Relaxed point defects in CuCr2O7 (C2)

Each is one defect in a periodic cell, named by the atoms that it adds and removes. Nearby atoms may have rearranged, and its site needn't be the most stable one. Unless it was free, the lattice is the bulk crystal's, which may come from another functional.

One O vacancy (Cr16Cu8O55, net moment 6 μB), relaxed in r2SCAN+U:
79
Lattice="4.5039 0 9 2.8527 8.0287 -9.1589 -2.8527 8.0287 9.1589" pbc="T T T"
Cr 3.632 8.026 -7.281
O 2.955 7.033 -3.708
O 2.032 4.171 -3.308
O 1.961 9.461 -3.338
Cr 2.193 7.984 -2.689
O 3.015 8.138 -1.276
O 3.124 5.45 -1.246
O 5.768 7.129 -0.951
O 2.155 3.007 -0.914
O 2.162 11.03 -0.912
Cu 3.787 6.834 -0.116
Cu 0.14 10.853 -0.076
Cu 0.038 2.824 -0.046
O 0.618 4.206 1.141
O 0.492 9.367 1.088
O 0.567 1.482 1.242
O 4.354 5.563 1.18
O 4.144 8.218 1.184
O 0.685 12.222 1.186
Cr 4.586 4.069 1.79
O 6.576 7.333 2.111
O 3.031 3.365 2.151
O 3.034 11.344 2.171
O -0.709 7.296 2.375
Cr 1.485 4.118 2.529
Cr 5.044 8.072 2.543
Cr 1.476 11.973 2.569
Cr 0.249 8.976 2.655
O 1.74 5.633 3.055
O 5.355 9.558 3.143
O 5.424 4.178 3.192
O 1.626 0.112 3.277
O 1.582 8.368 3.412
O 0.665 10.793 3.405
O 1.595 13.351 3.399
O 0.772 3.226 3.626
O 4.328 7.159 3.623
Cu 2.142 6.86 4.445
Cu 5.922 10.827 4.44
Cu 2.177 14.841 4.526
O 3.788 11.17 5.235
O 3.835 3.027 5.256
O 0.063 7.046 5.43
O 2.766 5.426 5.628
O 2.76 0.182 5.772
O -0.829 4.135 5.83
O 2.709 8.152 5.781
O 2.77 13.568 5.79
O -0.897 9.482 5.85
Cr 3.088 3.984 6.297
Cr 3.1 12.071 6.352
Cr -0.645 8.001 6.483
O 5.155 7.265 6.667
O 1.573 3.233 6.773
O 1.584 11.317 6.827
Cr 3.622 8.014 7.12
Cr 0.043 3.961 7.205
Cr 0.037 12.016 7.234
O 3.96 1.493 7.733
O 3.974 4.184 7.657
O 3.905 9.497 7.697
O 4.048 12.216 7.661
O 0.307 5.429 7.854
O 0.223 8.15 7.862
O 2.912 7.087 8.211
Cu 0.899 6.815 9.049
O 2.458 3.131 9.872
O 2.475 11.156 9.908
O -1.349 7.053 10.018
O 1.443 5.543 10.36
O 1.375 8.157 10.403
Cr 1.733 4.05 10.944
Cr 2.3 7.945 11.723
O 2.587 4.189 12.323
O 2.961 9.464 12.26
O 1.523 7.142 12.851
Cu 3.044 10.856 13.637
O 2.315 7.281 15.877
Cr 0.796 8.045 16.287
